Relaxed point defects in LiSiInTeSe3 (P1)

Each is one defect in a periodic cell, named by the atoms that it adds and removes. Nearby atoms may have rearranged, and its site needn't be the most stable one. Unless it was free, the lattice is the bulk crystal's, which may come from another functional.

Si in place of one Se atom (In7Li7Se20Si8Te7, charge -1, atomic moments summing to 0.5 μB), loosely relaxed in r2SCAN+rVV10:
49
Lattice="-8.758 2.939 -5.4536 -0.3063 -0.0171 10.901 5.9544 11.5457 -0.0038" pbc="T T T"
Li -8.756 2.938 -5.43
Se -4.536 7.383 -4.066
Te -6.946 4.378 -3.912
In -2.754 6.186 -2.472
In -2.97 11.622 -2.503
Si -1.197 7.931 -1.369
Se -4.238 4.244 -1.311
Se -1.459 13.391 -1.251
Se -1.385 1.856 -1.192
Se 1.67 9.981 -1.187
Se -4.453 10.081 -1.047
Li 0.138 5.869 -0.18
Li -5.878 5.828 -0.036
Si -2.776 8.939 0.031
Li -0.029 11.615 0.041
Si -8.798 3.103 0.078
Si -2.831 3.122 0.061
Si 3.118 8.78 0.104
Se -7.595 4.517 1.416
Se -1.595 4.558 1.359
Se 4.299 10.207 1.448
Te -4.088 1.506 1.535
Te -4.012 7.258 1.497
Se -1.706 10.368 1.549
Te 1.846 7.204 1.577
In -0.062 3.042 2.839
In -5.923 8.783 2.805
In -0.05 8.831 2.826
In -6.042 2.992 2.873
Se -1.508 1.314 4.21
Se -4.555 4.686 4.206
Se 1.402 4.716 4.215
Se -1.466 7.113 4.222
Se -4.517 10.517 4.209
Se 1.4 10.484 4.277
Se -1.484 12.818 4.298
Li -3.207 2.886 5.5
Si -5.975 5.938 5.502
Si -0.044 5.906 5.543
Li -3.142 8.668 5.491
Li 2.765 8.778 5.586
Si -0.071 11.595 5.648
Se 1.152 7.321 6.908
Te -1.39 4.372 6.958
Te 4.672 10.143 7.046
Se 1.079 13.071 6.993
Te -1.385 9.794 7.384
In 2.793 11.701 8.376
Se 1.349 4.124 9.572

Si in place of one Te atom (In7Li7Se21Si8Te6, charge -2), relaxed in r2SCAN+rVV10:
49
Lattice="-8.758 2.939 -5.4536 -0.3063 -0.0171 10.901 5.9544 11.5457 -0.0038" pbc="T T T"
Li -8.58 3.098 -5.318
Se -4.464 7.428 -4.057
Si -6.721 4.211 -3.84
In -2.937 5.952 -2.615
In -2.877 11.761 -2.576
Se -4.309 4.171 -1.256
Se -1.407 1.827 -1.17
Se -1.443 7.612 -1.191
Se -4.296 10.031 -1.194
Se 1.644 9.998 -1.221
Se -1.422 13.419 -1.193
Li -5.99 5.846 -0.116
Li -0.009 11.617 0.02
Si -8.808 3.131 0.097
Si -2.814 3.097 0.146
Li -0.04 5.746 0.051
Si -2.858 8.835 0.122
Si 3.112 8.846 0.094
Se 4.298 10.288 1.422
Se -7.595 4.532 1.455
Se -1.679 10.279 1.468
Te -4.144 1.479 1.556
Se -1.637 4.432 1.562
Te 1.848 7.247 1.565
Te -4.159 7.257 1.561
In 0.255 2.78 2.587
In -5.97 3.097 2.922
In -0.038 8.817 2.883
Se -1.439 1.364 4.228
Se -4.54 4.79 4.25
Se 1.356 4.764 4.2
Se -1.494 7.134 4.244
Se -4.561 10.539 4.2
Se -1.484 12.859 4.203
Se 1.411 10.527 4.259
Li -3.117 2.978 5.418
Li -3.142 8.736 5.441
Si -0.013 5.95 5.538
Li 2.82 8.703 5.506
Si -0.03 11.754 5.561
Si -6.085 5.776 5.74
Se -4.841 1.662 6.924
Se 1.125 7.403 6.919
Te -1.293 4.376 7.026
Te -1.305 10.147 7.018
Te 4.657 10.134 7.033
In 2.767 11.734 8.312
In 2.671 5.853 8.369
Se 1.328 4.145 9.772

Si in place of one Te atom (In7Li7Se21Si8Te6, charge -1, atomic moments summing to 0.4 μB), relaxed in r2SCAN+rVV10:
49
Lattice="-8.758 2.939 -5.4536 -0.3063 -0.0171 10.901 5.9544 11.5457 -0.0038" pbc="T T T"
Si -6.994 4.269 -4.138
Se -4.487 7.366 -3.968
In -2.847 5.949 -2.565
In -2.859 11.773 -2.565
Se -1.422 1.851 -1.191
Se -4.303 4.235 -1.215
Se -1.394 7.645 -1.182
Se -4.277 10.03 -1.201
Se 1.645 9.994 -1.225
Se -1.401 13.476 -1.22
Li -5.949 5.892 0.002
Li -0.016 11.628 -0.004
Si -8.803 3.143 0.092
Si -2.841 3.08 0.132
Li -0.032 5.767 0.062
Si 3.092 8.835 0.113
Si -2.829 8.86 0.125
Se -1.661 4.433 1.527
Se -7.598 4.536 1.465
Se -1.66 10.297 1.477
Se 4.253 10.274 1.47
Te -4.151 1.48 1.554
Te 1.827 7.239 1.579
Te -4.093 7.264 1.589
In 0.207 2.861 2.678
In -5.975 3.092 2.909
In -0.035 8.831 2.908
Se -1.447 1.375 4.224
Se 1.407 4.746 4.214
Se -4.501 4.791 4.214
Se -4.548 10.536 4.246
Se -1.469 12.824 4.158
Se -1.472 7.115 4.27
Se 1.439 10.52 4.279
Li -3.115 2.966 5.421
Li -3.117 14.4 5.431
Li -3.152 8.705 5.494
Li 2.828 8.683 5.52
Si -0.001 5.918 5.554
Si -0.022 11.751 5.55
Si -6.01 5.826 5.66
Se -4.859 1.68 6.918
Se 1.142 7.354 6.943
Te -1.284 4.343 7.031
Te -1.296 10.161 7.019
Te 4.655 10.152 7.031
In 2.746 11.74 8.304
In 2.736 5.855 8.375
Se 1.343 4.149 9.76

Si in place of one Li atom (In7Li6Se21Si8Te7, charge +3), loosely relaxed in r2SCAN+rVV10:
49
Lattice="-8.758 2.939 -5.4536 -0.3063 -0.0171 10.901 5.9544 11.5457 -0.0038" pbc="T T T"
Te -7.062 4.348 -3.873
Se -4.683 7.249 -3.821
In -2.775 5.915 -2.576
In -2.76 11.683 -2.397
Se -4.108 4.012 -1.287
Se 1.638 9.979 -1.258
Se -1.386 7.664 -1.224
Se -4.325 9.984 -1.224
Se -1.328 13.482 -1.206
Li -5.849 5.799 -0.079
Si 3.144 8.842 -0.027
Li 0.045 11.618 0.02
Si 0.042 0.094 0.104
Si -8.765 3.092 0.105
Li 0.102 5.93 0.086
Si -2.838 8.852 0.101
Si -2.763 2.993 0.216
Se -7.618 4.583 1.411
Se -1.669 10.313 1.426
Se 4.501 10.358 1.362
Se -1.635 4.5 1.46
Te -4.079 7.228 1.542
Te -4.062 1.396 1.661
Te 2.007 7.423 1.683
In -5.952 3.163 2.753
In -0.137 8.825 2.878
In -0.175 3.085 3.052
Se 1.452 4.74 4.183
Se -4.541 4.759 4.241
Se -1.49 7.048 4.226
Se -4.49 10.511 4.194
Se 1.179 10.712 4.2
Se -1.533 1.237 4.259
Se -1.663 13.104 4.3
Li 2.737 8.742 5.345
Li -3.184 2.894 5.475
Si 0.004 5.919 5.537
Si -6.006 5.967 5.477
Li -3.253 8.592 5.536
Si -0.145 11.767 5.703
Se 1.145 7.382 6.871
Te 4.685 10.03 6.931
Se -4.883 1.654 7.014
Te -1.286 4.306 6.961
Te -1.347 10.078 7.055
In 2.739 11.538 8.138
In 2.778 5.891 8.242
Se -1.553 1.59 9.712
Se 1.302 4.215 9.672

In in place of one Se atom (In8Li7Se20Si7Te7, charge +1), loosely relaxed in r2SCAN+rVV10:
49
Lattice="-8.758 2.939 -5.4536 -0.3063 -0.0171 10.901 5.9544 11.5457 -0.0038" pbc="T T T"
Te -6.907 4.37 -3.882
Se -4.428 7.357 -3.943
In -2.557 5.971 -2.614
In -3.017 11.822 -2.562
In -0.956 8.182 -1.547
Se -4.151 4.293 -1.272
Se 1.471 10.016 -1.215
Se -4.331 10.095 -1.156
Se -1.414 13.39 -1.238
Se -1.415 1.797 -1.149
Li 0.02 5.283 -0.177
Li -5.803 5.864 -0.017
Si 2.94 8.757 0.048
Si -8.761 3.096 0.097
Si -2.84 3.07 0.121
Li 5.868 11.539 0.13
Si -2.661 9.243 0.201
Li -0.096 11.674 0.175
Te 1.408 7.202 1.273
Se -7.541 4.505 1.423
Se -1.657 4.492 1.482
Te -3.865 7.362 1.453
Se 4.026 10.205 1.455
Te -4.127 1.491 1.59
Se -1.753 10.579 1.835
In -5.911 8.754 2.755
In -6.004 3.041 2.931
In 0.018 3.046 2.895
In -0.142 8.86 2.942
Se -1.445 1.269 4.179
Se -4.44 4.68 4.238
Se 1.507 4.753 4.219
Se -1.467 7.015 4.244
Se -4.644 10.559 4.192
Se 1.405 10.469 4.326
Se -1.48 12.876 4.362
Li -3.272 8.594 5.304
Li -3.156 2.809 5.433
Si 0.003 5.847 5.543
Si -5.847 5.889 5.578
Li 2.784 8.691 5.591
Si -0.025 11.672 5.631
Te -1.24 4.178 6.916
Se -4.891 1.584 6.995
Se 1.074 7.307 6.979
Te -1.57 10.08 6.955
Te 4.648 10.159 7.056
In 2.75 11.715 8.332
Se 1.507 4.019 9.571

In in place of one Se atom (In8Li7Se20Si7Te7, charge +3), loosely relaxed in r2SCAN+rVV10:
49
Lattice="-8.758 2.939 -5.4536 -0.3063 -0.0171 10.901 5.9544 11.5457 -0.0038" pbc="T T T"
Se -4.264 7.382 -3.993
Te -6.85 4.411 -3.816
In -2.397 12.33 -3.026
In -2.729 5.764 -2.55
In -5.025 9.059 -1.864
Se -1.421 1.929 -1.241
Se -4.304 4.218 -1.204
Se -1.396 7.585 -1.192
Se 1.7 9.954 -1.2
Se -1.255 13.546 -1.106
Li -0.001 0.211 -0.028
Li -0.014 11.527 0.024
Si -2.868 3.058 0.133
Li -5.991 5.67 0.116
Li -0.032 5.734 0.117
Si -2.954 8.582 0.1
Si 3.226 8.885 0.087
Si -8.78 3.128 0.151
Se -1.895 10.214 1.312
Se -1.724 4.503 1.527
Se 4.235 10.405 1.492
Te -4.135 1.467 1.595
Se -7.682 4.519 1.597
Te 1.871 7.32 1.607
Te -4.197 7.114 1.672
In -0.083 2.985 2.818
In -0.193 8.88 2.844
In -6.006 3.042 2.932
Se 1.321 10.598 4.088
Se -1.469 1.292 4.24
Se -1.447 7.051 4.216
Se 1.47 4.646 4.315
Se -4.542 4.813 4.258
Se -4.434 10.562 4.252
Se -1.532 12.895 4.306
Li -3.097 2.952 5.437
Li -2.99 8.775 5.434
Si -0.011 11.75 5.547
Si -5.984 5.993 5.579
Si 0.038 5.987 5.581
Li 2.572 9.078 5.591
Se -4.77 1.607 6.897
Se 1.216 7.411 6.91
Te -1.151 4.289 6.98
Te 4.675 10.063 6.981
Te -1.235 10.14 7.097
In 2.821 11.691 8.322
In 2.789 5.936 8.404
Se 1.324 4.244 9.769

In in place of one Se atom (In8Li7Se20Si7Te7, charge -1), relaxed in r2SCAN+rVV10:
49
Lattice="-8.758 2.939 -5.4536 -0.3063 -0.0171 10.901 5.9544 11.5457 -0.0038" pbc="T T T"
Se -4.358 7.367 -4.017
Te -6.85 4.368 -3.84
In -2.752 5.853 -2.604
In -3.129 11.751 -2.411
Se 1.695 9.932 -1.338
Se -1.326 13.485 -1.301
Se -4.257 4.215 -1.205
Se -1.381 7.543 -1.217
In -5.056 10.297 -0.868
Li -0.032 11.558 -0.13
Si -8.709 3.054 0.046
Si -2.98 8.747 0
Si 3.231 8.897 0.011
Si -2.794 3.043 0.088
Li -5.894 5.81 0.099
Li 0.09 5.825 0.054
Se 4.391 10.404 1.203
Se -1.664 10.175 1.324
Te -4.078 1.42 1.511
Se -7.638 4.493 1.484
Se -1.613 4.459 1.464
Te 2.009 7.313 1.57
Te -4.036 7.116 1.68
In -5.956 3.015 2.809
In 0.012 8.859 2.814
In 0.02 3.012 2.903
In -5.933 8.754 2.856
Se -1.436 1.26 4.193
Se -4.524 4.688 4.244
Se -1.363 7.09 4.209
Se -4.472 10.503 4.158
Se 1.374 10.617 4.224
Se -1.508 12.937 4.182
Se 1.506 4.73 4.269
Li -3.132 2.837 5.368
Li -8.949 3.085 5.361
Li -3.014 8.743 5.433
Si -0.089 11.779 5.548
Si -5.911 5.932 5.577
Si 0.007 5.895 5.588
Li 2.095 9.1 6.056
Se -4.764 1.62 6.885
Te -1.303 4.209 6.893
Te 4.658 10.043 6.915
Te -1.352 10.261 7.042
Se 0.894 7.215 7.239
In 2.838 11.689 8.28
Se -1.669 1.889 9.605
Se 1.373 4.152 9.75

In in place of one Se atom (In8Li7Se20Si7Te7, charge +2, atomic moments summing to 0.6 μB), loosely relaxed in r2SCAN+rVV10:
49
Lattice="-8.758 2.939 -5.4536 -0.3063 -0.0171 10.901 5.9544 11.5457 -0.0038" pbc="T T T"
Se -4.223 7.427 -3.979
Te -6.825 4.412 -3.768
In -2.959 11.752 -2.659
In -2.69 5.789 -2.56
In -4.735 9.37 -1.941
Se -1.454 13.374 -1.253
Se -1.377 1.878 -1.22
Se -4.249 4.202 -1.22
Se -1.375 7.585 -1.169
Se 1.635 9.99 -1.241
Li -5.929 5.722 0.02
Li -0.078 11.565 0.02
Li 0.042 0.133 0.062
Si -2.817 3.043 0.128
Si -8.783 3.09 0.082
Li -0.021 5.738 0.087
Si -2.965 8.535 0.149
Si 3.147 8.923 0.069
Se -1.914 10.185 1.362
Se 4.237 10.375 1.433
Se -7.614 4.501 1.454
Se -1.676 4.494 1.516
Te -4.129 1.477 1.572
Te 1.829 7.328 1.574
Te -4.182 7.041 1.737
In -0.006 3.042 2.872
In -5.978 3.077 2.899
In -0.177 8.889 2.861
Se 1.296 10.643 4.108
Se -1.462 1.342 4.222
Se -1.417 7.041 4.231
Se -1.536 12.958 4.242
Se -4.529 4.813 4.309
Se 1.573 4.758 4.269
Se -4.494 10.579 4.25
Li -2.971 8.796 5.393
Li -3.061 2.959 5.462
Si -0.064 11.82 5.546
Si -5.966 6.006 5.637
Si 0.093 5.981 5.573
Li 2.522 9.117 5.633
Se -4.764 1.652 6.881
Se 1.223 7.398 6.949
Te -1.106 4.287 6.986
Te 4.649 10.091 6.975
Te -1.253 10.177 7.04
In 2.79 11.716 8.319
In 2.804 5.903 8.405
Se 1.338 4.22 9.794

In in place of one Te atom (In8Li7Se21Si7Te6, charge +1), loosely relaxed in r2SCAN+rVV10:
49
Lattice="-8.758 2.939 -5.4536 -0.3063 -0.0171 10.901 5.9544 11.5457 -0.0038" pbc="T T T"
Se -4.419 7.371 -3.996
In -6.53 4.045 -3.854
In -2.752 6.017 -2.56
In -2.951 11.714 -2.564
Se -1.412 13.497 -1.358
Se -4.358 4.362 -1.255
Se 1.646 9.931 -1.262
Se -1.471 1.895 -1.225
Se -1.333 7.687 -1.172
Se -4.32 9.974 -1.201
Li -0.029 11.568 -0.159
Li 0.015 5.655 -0.015
Li -5.977 5.966 0.043
Si -8.801 3.09 0.074
Si -2.959 3.059 0.075
Si 3.029 8.74 0.12
Si -2.813 8.881 0.114
Li 5.404 11.586 0.144
Se -1.669 4.351 1.447
Se -7.652 4.547 1.43
Se -1.615 10.326 1.433
Te -4.261 1.439 1.48
Te 1.77 7.144 1.585
Te -4.035 7.261 1.576
Se 4.032 10.181 1.612
In 0.023 2.71 2.728
In -5.927 3.202 2.832
In -5.99 8.723 2.924
In -0.068 8.802 2.879
Se -4.175 4.751 3.993
Se 1.327 4.622 4.126
Se -1.557 1.229 4.242
Se 1.246 10.695 4.233
Se -1.473 7.095 4.278
Se -4.559 10.511 4.254
Se -1.441 13.521 4.731
Li -3.036 2.94 5.445
Si -5.58 5.762 5.493
Si -0.01 5.858 5.528
Li -3.11 8.733 5.458
Li 2.772 8.732 5.451
Si -0.1 11.856 5.66
Se 1.175 7.265 6.907
Se -4.764 1.674 6.998
Te 4.716 10.05 7.006
Te -1.323 10.189 7.032
Te -1.256 4.312 7.072
In 2.83 11.62 8.329
Se 1.497 3.889 9.77

In in place of one Te atom (In8Li7Se21Si7Te6, charge +3), relaxed in r2SCAN+rVV10:
49
Lattice="-8.758 2.939 -5.4536 -0.3063 -0.0171 10.901 5.9544 11.5457 -0.0038" pbc="T T T"
Se -4.547 7.358 -3.897
In -6.01 3.669 -3.444
In -2.948 11.658 -2.655
In -2.71 6.073 -2.59
Se -1.393 13.562 -1.459
Se -1.457 1.897 -1.259
Se -4.34 4.403 -1.278
Se 1.655 9.938 -1.26
Se -1.346 7.734 -1.17
Se -4.324 9.976 -1.2
Li 0.103 5.782 -0.104
Li -0.017 11.572 -0.131
Si -2.974 3.008 0.028
Si -8.744 3.225 0.002
Li -5.957 5.971 0.049
Si 3.072 8.771 0.104
Si -2.842 8.884 0.144
Li 5.65 11.6 0.095
Se -1.799 4.598 1.211
Se -7.623 4.616 1.417
Te -4.213 1.449 1.517
Se 4.133 10.23 1.533
Se -1.663 10.333 1.459
Te -4.087 7.248 1.613
Te 1.82 7.169 1.558
In -6.026 3.106 2.834
In -0.075 8.778 2.811
In -5.992 8.739 2.979
In -0.616 3.574 3.226
Se -1.514 1.325 4.078
Se -4.403 4.652 4.247
Se 1.417 4.769 4.207
Se -4.533 10.535 4.225
Se 1.308 10.582 4.164
Se -1.461 7.05 4.267
Se -1.524 13.177 4.461
Li -3.161 8.697 5.442
Li 2.763 8.714 5.425
Li -3.034 2.865 5.522
Si -0.119 11.717 5.519
Si -5.782 5.816 5.619
Si 0.038 5.991 5.629
Te 4.753 10.125 6.837
Se -4.708 1.513 6.867
Se 1.185 7.36 7.029
Te -1.298 10.11 7.014
Te -1.221 4.354 7.067
In 2.891 11.549 8.361
Se 1.378 3.883 9.808

In in place of one Te atom (In8Li7Se21Si7Te6, charge -1), relaxed in r2SCAN+rVV10:
49
Lattice="-8.758 2.939 -5.4536 -0.3063 -0.0171 10.901 5.9544 11.5457 -0.0038" pbc="T T T"
In -7.111 3.768 -4.177
Se -4.423 7.388 -3.972
In -2.871 11.836 -2.59
In -2.795 6.016 -2.537
Se -1.405 1.84 -1.232
Se -4.287 4.279 -1.244
Se -1.348 7.693 -1.156
Se 1.61 10.008 -1.221
Se -4.253 10.073 -1.204
Se -1.448 13.555 -1.207
Li -0.003 5.719 0.032
Li -5.965 5.946 -0.01
Li -0.036 11.657 -0.024
Si -2.819 3.094 0.088
Si 3.026 8.812 0.127
Si -2.809 8.898 0.126
Te -4.132 1.487 1.482
Se -1.635 4.415 1.478
Se -7.606 4.576 1.486
Se -1.642 10.325 1.492
Se 4.186 10.276 1.452
Te 1.797 7.21 1.605
Te -4.068 7.289 1.581
In 0.174 2.789 2.787
In -5.882 3.151 2.833
In -0.024 8.849 2.932
Se -1.365 12.806 4.006
Se -4.366 4.814 4.122
Se 1.378 4.803 4.243
Se -1.47 7.166 4.316
Se -4.585 10.534 4.273
Se 1.482 10.519 4.311
Se -1.584 1.359 4.375
Li -3.1 3.056 5.495
Li -3.137 8.745 5.503
Si -0.007 11.778 5.514
Si -0.1 0.232 5.619
Si 0.012 5.977 5.6
Li 2.841 8.674 5.581
Si -5.864 5.749 5.679
Se -4.921 1.754 6.918
Se 1.15 7.384 7.024
Te -1.301 10.229 7.003
Te -1.245 4.388 7.087
Te 4.659 10.141 7.122
In 2.699 11.758 8.289
In 2.732 5.812 8.399
Se 1.412 4.066 9.82
Li 5.364 11.118 10.505

In in place of one Te atom (In8Li7Se21Si7Te6, charge +2, atomic moments summing to 0.5 μB), relaxed in r2SCAN+rVV10:
49
Lattice="-8.758 2.939 -5.4536 -0.3063 -0.0171 10.901 5.9544 11.5457 -0.0038" pbc="T T T"
Se -4.518 7.375 -3.929
In -6.291 3.981 -3.309
In -2.722 6.065 -2.585
In -2.942 11.684 -2.623
Se -1.401 13.497 -1.36
Se -1.488 1.905 -1.275
Se 1.635 9.952 -1.272
Se -4.344 4.446 -1.21
Se -1.336 7.722 -1.167
Se -4.321 9.979 -1.205
Li -0.013 11.555 -0.113
Li 0.033 5.749 -0.024
Li 5.588 11.55 -0.013
Si -2.937 3.033 0.074
Si -8.788 3.129 0.063
Li -5.982 6.026 0.095
Si 3.054 8.789 0.099
Si -2.826 8.893 0.134
Se -1.669 4.415 1.391
Se -7.646 4.577 1.416
Te -4.219 1.446 1.503
Se 4.135 10.236 1.529
Se -1.665 10.355 1.459
Te 1.79 7.216 1.58
Te -4.042 7.258 1.617
In 0 2.937 2.839
In -5.997 3.131 2.82
In -0.075 8.84 2.872
Se -4.339 4.724 4.117
Se -1.507 1.249 4.164
Se 1.398 4.731 4.173
Se -4.559 10.515 4.242
Se 1.317 10.642 4.229
Se -1.48 7.107 4.265
Se -1.524 13.197 4.415
Li -3.018 2.926 5.429
Li 2.761 8.696 5.436
Si -5.714 5.825 5.544
Li -3.136 8.727 5.467
Si -0.017 5.922 5.553
Si -0.119 11.812 5.559
Se -4.814 1.699 6.899
Te 4.663 10.106 6.949
Se 1.168 7.294 6.953
Te -1.286 10.162 7.018
Te -1.259 4.332 7.053
In 2.764 11.654 8.299
In 2.755 5.79 8.403
Se 1.396 3.915 9.802

In in place of one Li atom (In8Li6Se21Si7Te7, charge +2), loosely relaxed in r2SCAN+rVV10:
49
Lattice="-8.758 2.939 -5.4536 -0.3063 -0.0171 10.901 5.9544 11.5457 -0.0038" pbc="T T T"
In -8.713 3.014 -5.352
Se -4.545 7.384 -3.928
Te -6.891 4.44 -3.772
In -2.81 5.955 -2.58
In -2.811 11.655 -2.473
Se -4.228 4.173 -1.24
Se -1.392 7.671 -1.218
Se -4.319 9.973 -1.2
Se 1.627 9.967 -1.218
Se -1.381 13.448 -1.23
Li -5.902 5.843 0.004
Li 0.035 5.862 0.013
Li 0.006 11.611 0.01
Si -8.779 3.089 0.103
Si -2.837 8.842 0.121
Si 3.088 8.783 0.05
Si -2.831 3.057 0.154
Se -7.639 4.562 1.443
Se -1.648 4.502 1.451
Se 4.273 10.224 1.51
Se -1.671 10.297 1.453
Te -4.086 1.436 1.59
Te -4.08 7.231 1.58
Te 1.886 7.253 1.615
In -5.95 3.134 2.78
In -0.089 8.796 2.863
In -0.117 3.092 2.993
Se -1.505 1.27 4.233
Se 1.439 4.748 4.234
Se -4.53 4.75 4.249
Se -1.481 7.062 4.235
Se -4.521 10.533 4.208
Se 1.34 10.574 4.196
Se -1.49 12.898 4.168
Li 2.782 8.701 5.423
Li -3.139 2.915 5.471
Si -5.952 6 5.517
Li -3.165 8.672 5.464
Si -0.005 5.945 5.565
Si -0.037 11.72 5.602
Se -4.849 1.638 6.94
Se 1.141 7.388 6.919
Te -1.285 4.335 6.997
Te -1.3 10.101 7.01
Te 4.678 10.061 6.986
In 2.715 11.58 8.207
In 2.773 5.887 8.276
Se -1.73 1.782 9.612
Se 1.324 4.174 9.67

In in place of one Li atom (In8Li6Se21Si7Te7, charge +1, atomic moments summing to 0.6 μB), relaxed in r2SCAN+rVV10:
49
Lattice="-8.758 2.939 -5.4536 -0.3063 -0.0171 10.901 5.9544 11.5457 -0.0038" pbc="T T T"
Se -4.507 7.425 -3.991
Te -6.903 4.401 -3.814
In -2.861 5.974 -2.58
In -2.81 11.66 -2.525
Se -1.55 2.036 -1.36
Se -4.375 4.329 -1.2
Se -1.394 7.651 -1.214
Se -4.288 9.965 -1.196
Se 1.639 9.988 -1.182
Se -1.398 13.431 -1.21
Li 0.014 5.823 -0.019
Li 0.001 11.614 0.038
Si -8.79 3.092 0.112
Si -2.917 3.168 0.106
Li -5.977 5.919 0.071
Si -2.824 8.824 0.133
Si 3.081 8.788 0.11
Se -1.669 4.54 1.45
Te -4.076 1.484 1.543
Se -7.648 4.537 1.483
Se -1.666 10.277 1.477
Te -4.086 7.239 1.613
Te 1.848 7.192 1.582
Se 4.226 10.202 1.568
In -5.954 3.084 2.815
In -0.108 3.062 2.918
In -0.041 8.788 2.866
Se -1.319 12.7 4.084
Se -1.505 1.285 4.236
Se 1.398 4.743 4.236
Se -1.48 7.093 4.243
Se 1.495 10.427 4.232
Se -4.538 10.554 4.228
Se -4.533 4.728 4.26
Li -3.133 8.715 5.439
Li -3.117 2.92 5.485
Si -5.952 5.978 5.543
Li 2.852 8.631 5.498
Si -0.019 5.961 5.573
Si 0.082 11.634 5.556
Se -4.822 1.607 6.901
Se 1.148 7.379 6.944
Te -1.293 4.364 7.02
Te -1.264 10.089 6.999
Te 4.673 10.101 7.041
In 2.769 5.885 8.323
In 2.733 11.652 8.288
Se 1.324 4.143 9.675
In -0.307 0.007 10.759

Si in place of one In atom (In13Li14Se42Si15Te14, charge +1), relaxed in r2SCAN+rVV10:
98
Lattice="9.0584 -8.7074 -5.4448 -6.2548 -5.7774 10.9023 -14.7065 -2.8212 -5.4523" pbc="T T T"
Te -3.834 -10.124 -9.264
In -5.72 -8.501 -8.02
Se -1 -10.083 -6.834
Se -7.147 -10.246 -6.687
Se -10.192 -6.8 -6.67
Li 3.152 -8.691 -5.512
Li -2.833 -8.603 -5.512
Li -8.758 -14.398 -5.437
Si -5.676 -11.38 -5.356
Si 0.38 -11.353 -5.396
Li -8.766 -8.613 -5.433
Si -11.618 -5.586 -5.349
Si -5.685 -5.578 -5.336
Se -10.433 -9.927 -3.966
Se -4.491 -9.922 -4.045
Se 1.487 -9.932 -4.012
Se -10.457 -4.156 -3.98
Se -4.523 -4.137 -3.992
Te -6.93 -12.971 -3.869
Te 4.927 -7.254 -3.916
Te -12.881 -7.175 -3.872
Te -6.928 -7.191 -3.868
Te -1.041 -7.228 -3.874
In -8.79 -11.386 -2.556
In -2.88 -11.356 -2.581
In 3.089 -11.431 -2.568
In 3.065 -5.687 -2.582
In -14.766 -5.588 -2.59
In -8.824 -5.63 -2.58
In -2.904 -5.612 -2.567
Se -4.279 -1.596 -1.272
Se -4.323 -13.094 -1.224
Se -13.297 -9.67 -1.196
Se -1.409 -9.713 -1.178
Se 4.542 -9.74 -1.194
Se -10.245 -7.369 -1.229
Se -4.308 -7.376 -1.226
Se 1.637 -7.407 -1.213
Se -1.402 -3.951 -1.216
Se -13.308 -3.893 -1.215
Se -7.317 -3.926 -1.246
Se -10.154 -13.108 -1.094
Se -7.338 -9.725 -1.134
Li -11.891 -17.3 0.008
Li -11.901 -11.503 0.028
Li 0.024 -11.53 0.042
Li -5.939 -5.756 0.024
Li 0.011 -5.771 0.012
Li -11.893 -5.734 -0.031
Si -2.878 -14.197 0.144
Li -5.924 -11.525 0.108
Si -14.735 -8.455 0.101
Si -8.793 -8.487 0.132
Si -2.843 -8.491 0.126
Si 3.109 -8.537 0.126
Si -2.831 -2.727 0.089
Si -8.755 -14.373 0.175
Se -13.563 -7.02 1.45
Se -1.679 -1.293 1.445
Se -13.591 -12.815 1.459
Se -1.68 -12.815 1.499
Se -1.671 -7.063 1.466
Se -7.659 -7.022 1.475
Te -10.085 -4.176 1.452
Se -7.477 -13.022 1.647
Te -16 -10.054 1.569
Te -10.073 -10.079 1.597
Te -4.118 -10.065 1.616
Te 1.86 -10.126 1.619
Te -4.109 -4.309 1.561
Si -5.989 -14.299 2.895
In -0.035 -14.324 2.877
In -17.886 -8.484 2.866
In -11.964 -8.491 2.888
In -6.012 -8.476 2.88
In -0.043 -8.54 2.875
Se -4.718 -12.778 4.1
Se -10.521 -12.558 4.23
Se -1.484 -10.284 4.205
Se -7.479 -10.243 4.18
Se -4.535 -6.799 4.243
Se -1.491 -4.497 4.217
Se -7.429 -4.443 4.216
Se 1.415 -12.634 4.256
Se -13.412 -10.195 4.263
Se -16.393 -6.813 4.266
Se -10.554 -6.779 4.316
Li -3.102 -8.639 5.415
Si -6.079 -11.436 5.508
Si -0.037 -11.427 5.55
Li -15.036 -8.614 5.527
Li -9.08 -8.611 5.471
Si -5.966 -5.587 5.554
Se -4.778 -10.059 6.77
Se -4.796 -4.165 6.919
Te -7.229 -7.196 7.008
Te -13.323 -7.008 7.139
Se -4.618 -7.399 9.662
